Relaxed structures: Zr17ZnO18

A second Zn atom was put on Zr sites at different distances from the first, in Zn-doped ZrO. All runs used one cell of 36 atoms, in which the atoms and the lattice relaxed.

Zr17ZnO18 (R3), relaxed in r2SCAN:
{"group": "R3", "cell": {"a": 9.171, "c": 19.099}, "sites": [["O", "9b", 0.0631, 0.2029, 0.1611], ["O", "9b", 0.0639, 0.1979, 0.6661], ["O", "9b", 0.0647, 0.2042, 0.3385], ["O", "9b", 0.0648, 0.1995, 0.5001], ["O", "9b", 0.0654, 0.2001, 0.9996], ["O", "9b", 0.0659, 0.1994, 0.8348], ["Zn", "3a", 0, 0, 0.2494], ["Zr", "3a", 0, 0, 0.083], ["Zr", "3a", 0, 0, 0.4163], ["Zr", "3a", 0, 0, 0.583], ["Zr", "3a", 0, 0, 0.7506], ["Zr", "3a", 0, 0, 0.9172], ["Zr", "9b", 0.0001, 0.3307, 0.75], ["Zr", "9b", 0.0008, 0.6691, 0.3332], ["Zr", "9b", 0.0012, 0.6697, 0.1668], ["Zr", "9b", 0.0018, 0.3272, 0.25]]}

Zr17ZnO18 (R3), relaxed in PBEsol:
{"group": "R3", "cell": {"a": 9.115, "c": 18.916}, "sites": [["O", "9b", 0.063, 0.2028, 0.4944], ["O", "9b", 0.0636, 0.1978, 0.9994], ["O", "9b", 0.0644, 0.1995, 0.8334], ["O", "9b", 0.0646, 0.2038, 0.6718], ["O", "9b", 0.0651, 0.2001, 0.3328], ["O", "9b", 0.0657, 0.1992, 0.1682], ["Zn", "3a", 0, 0, 0.5828], ["Zr", "3a", 0, 0, 0.084], ["Zr", "3a", 0, 0, 0.2506], ["Zr", "3a", 0, 0, 0.4162], ["Zr", "3a", 0, 0, 0.7497], ["Zr", "3a", 0, 0, 0.9163], ["Zr", "9b", 0.0001, 0.3305, 0.0834], ["Zr", "9b", 0.0009, 0.669, 0.6665], ["Zr", "9b", 0.0012, 0.6694, 0.5002], ["Zr", "9b", 0.0017, 0.327, 0.5834]]}

Zr8ZnO9 (P1), close pair, relaxed in r2SCAN:
36
Lattice="5.3352 -0.0046 6.372 -2.6723 4.6225 6.3726 -2.6677 -4.6235 6.3753" pbc="T T T"
O 2.116 0.043 3.125
O -1.138 -1.754 3.244
Zr -0.029 0.043 3.248
O -1.159 1.882 3.348
O -0.961 -1.837 6.195
O -1.031 1.967 6.327
Zr -0.016 0.056 6.358
O 2.132 0.051 6.404
Zr -0.017 -3.001 7.948
Zn -2.633 -2.222 7.976
Zr 2.735 -1.453 7.977
Zn -2.408 0.198 7.969
Zr 2.665 1.575 7.98
Zr -0.012 3.059 7.951
O 1.616 -2.722 9.543
O 1.59 2.826 9.519
Zr -0.026 0.059 9.575
O 2.111 0.056 9.577
O -1.028 1.971 9.576
O -0.97 -1.84 9.727
O -3.271 0.088 9.789
Zr -2.637 1.638 11.091
Zr -0.012 3.155 11.139
Zr -0.001 -3.061 11.153
Zr -2.659 -1.485 11.165
Zr 2.653 -1.49 11.157
Zr 2.635 1.633 11.208
O 2.041 0.085 12.528
O 1.524 -2.768 12.623
Zr 2.636 -4.601 12.69
Zr -0.011 0.065 12.695
O -1.064 1.922 12.749
O 1.513 2.852 12.724
O -1.066 -1.801 12.767
O -3.225 0.044 12.755
Zr -0.004 0.043 15.984

Zr8ZnO9 (P1), close pair, relaxed in PBEsol:
36
Lattice="5.3065 0.0035 6.3027 -2.6512 4.5886 6.3036 -2.6609 -4.598 6.3065" pbc="T T T"
O 2.109 0.05 3.094
O -1.121 -1.754 3.207
Zr -0.027 0.037 3.197
O -1.15 1.866 3.315
O -0.967 -1.814 6.143
Zr -0.014 0.061 6.29
O 2.126 0.052 6.333
O -1.031 1.947 6.257
Zr -0.024 -2.978 7.862
Zn -2.626 -2.202 7.892
Zr 2.717 -1.46 7.892
Zn -2.384 0.229 7.881
Zr 2.651 1.567 7.893
Zr -0.017 3.054 7.863
O 1.595 -2.702 9.435
O 1.58 2.805 9.422
Zr -0.021 0.066 9.472
O 2.106 0.058 9.473
O -1.027 1.959 9.477
O -0.974 -1.817 9.606
O -3.256 0.073 9.689
Zr -0.01 -3.048 11.027
Zr -2.645 -1.484 11.047
Zr 2.636 -1.485 11.027
Zr -2.62 1.621 10.98
Zr -0.008 3.135 11.022
Zr 2.619 1.626 11.084
O 2.032 0.074 12.389
O 1.509 -2.746 12.479
Zr 2.616 -4.569 12.567
O -1.067 -1.798 12.626
O -3.204 0.045 12.614
Zr -0.011 0.057 12.576
O -1.059 1.911 12.618
O 1.521 2.829 12.585
Zr -0.004 0.038 15.79

Zr8ZnO9 (P1), middle pair, relaxed in r2SCAN:
36
Lattice="5.3016 0.019 6.4016 -2.6264 4.6326 6.3952 -2.593 -4.537 6.3405" pbc="T T T"
O -1.052 -1.829 3.176
Zr 0.007 0.037 3.165
O 2.141 -0.003 3.173
O -1.126 1.755 3.372
O -1.015 -1.847 6.291
Zr 0.006 0.008 6.444
O 2.15 0.01 6.417
O -0.945 1.879 6.491
Zr -2.613 1.533 7.947
Zr -0.023 -2.969 7.953
Zr 2.657 -1.516 7.987
Zn -2.766 -1.276 7.965
Zr 2.761 1.569 8.025
Zr 0.047 3.102 7.989
Zr 0.026 0.017 9.549
O 2.151 -0.027 9.522
O -1.008 1.888 9.546
O 1.588 2.777 9.524
O 1.619 -2.73 9.566
O -1.018 -1.861 9.63
O -3.092 0.132 9.735
Zr 0.043 -3.037 11.144
Zr 2.641 -1.469 11.147
Zr -2.588 -1.5 11.174
Zr -2.576 1.615 11.177
Zn 2.681 1.862 11.209
Zr 0.056 3.135 11.173
O 2.306 0.243 12.439
O 1.611 -2.733 12.598
O -3.098 0.087 12.75
Zr 0.142 0.096 12.725
O -0.952 -1.748 12.764
O -1.01 1.906 12.774
Zr 2.661 4.63 12.781
O 1.556 2.796 12.853
Zr 0.103 0.068 15.953

Zr8ZnO9 (P1), middle pair, relaxed in PBEsol:
36
Lattice="5.264 0.013 6.3402 -2.6131 4.5972 6.334 -2.5785 -4.5114 6.287" pbc="T T T"
O -1.041 -1.828 3.143
O 2.126 -0.004 3.144
Zr -0.002 0.035 3.151
O -1.109 1.779 3.304
O -1.016 -1.845 6.239
Zr 0.001 0.004 6.366
O 2.14 0.006 6.355
O -0.958 1.861 6.424
Zr -0.02 -2.957 7.882
Zr 2.637 -1.508 7.917
Zn -2.743 -1.3 7.889
Zr -2.602 1.515 7.883
Zr 2.726 1.556 7.939
Zr 0.037 3.082 7.908
O 2.144 -0.011 9.438
O 1.571 2.757 9.417
O 1.601 -2.709 9.479
O -1.017 -1.847 9.546
Zr 0.03 0.014 9.466
O -1.006 1.871 9.463
O -3.082 0.118 9.639
Zr 0.042 -3.021 11.045
Zr 2.641 -1.463 11.045
Zr -2.581 -1.495 11.07
Zr -2.559 1.597 11.073
Zn 2.647 1.773 11.09
Zr 0.057 3.099 11.069
O 2.273 0.204 12.387
O 1.601 -2.712 12.501
O -0.959 -1.749 12.64
O -3.087 0.078 12.63
Zr 0.131 0.083 12.611
O -1.009 1.888 12.654
O 1.547 2.767 12.745
Zr 2.634 4.591 12.661
Zr 0.086 0.059 15.804

Zr8ZnO9 (R3), far pair, relaxed in r2SCAN:
{"group": "R3", "cell": {"a": 9.141, "c": 19.171}, "sites": [["O", "9b", 0.0634, 0.2028, 0.4961], ["O", "9b", 0.0635, 0.2014, 0.1628], ["O", "9b", 0.0638, 0.2009, 0.6696], ["O", "9b", 0.0641, 0.2037, 0.3378], ["O", "9b", 0.0655, 0.2, 0.9989], ["O", "9b", 0.0667, 0.2004, 0.8347], ["Zn", "3a", 0, 0, 0.2492], ["Zn", "3a", 0, 0, 0.5841], ["Zr", "3a", 0, 0, 0.0832], ["Zr", "3a", 0, 0, 0.4166], ["Zr", "3a", 0, 0, 0.75], ["Zr", "3a", 0, 0, 0.9168], ["Zr", "9b", 0.0027, 0.3337, 0.75], ["Zr", "9b", 0.0032, 0.6692, 0.3333], ["Zr", "9b", 0.0039, 0.6685, 0.1668], ["Zr", "9b", 0.0059, 0.3352, 0.25]]}

Zr8ZnO9 (R3), far pair, relaxed in PBEsol:
{"group": "R3", "cell": {"a": 9.083, "c": 19.042}, "sites": [["O", "9b", 0.0638, 0.2016, 0.1625], ["O", "9b", 0.0639, 0.2034, 0.4953], ["O", "9b", 0.0641, 0.2013, 0.6702], ["O", "9b", 0.0646, 0.2041, 0.3381], ["O", "9b", 0.0649, 0.1997, 0.9988], ["O", "9b", 0.0661, 0.2001, 0.835], ["Zn", "3a", 0, 0, 0.2493], ["Zn", "3a", 0, 0, 0.584], ["Zr", "3a", 0, 0, 0.0831], ["Zr", "3a", 0, 0, 0.4165], ["Zr", "3a", 0, 0, 0.7503], ["Zr", "3a", 0, 0, 0.9169], ["Zr", "9b", 0.0029, 0.6688, 0.3331], ["Zr", "9b", 0.0032, 0.3336, 0.75], ["Zr", "9b", 0.0033, 0.6683, 0.1669], ["Zr", "9b", 0.0066, 0.3351, 0.25]]}
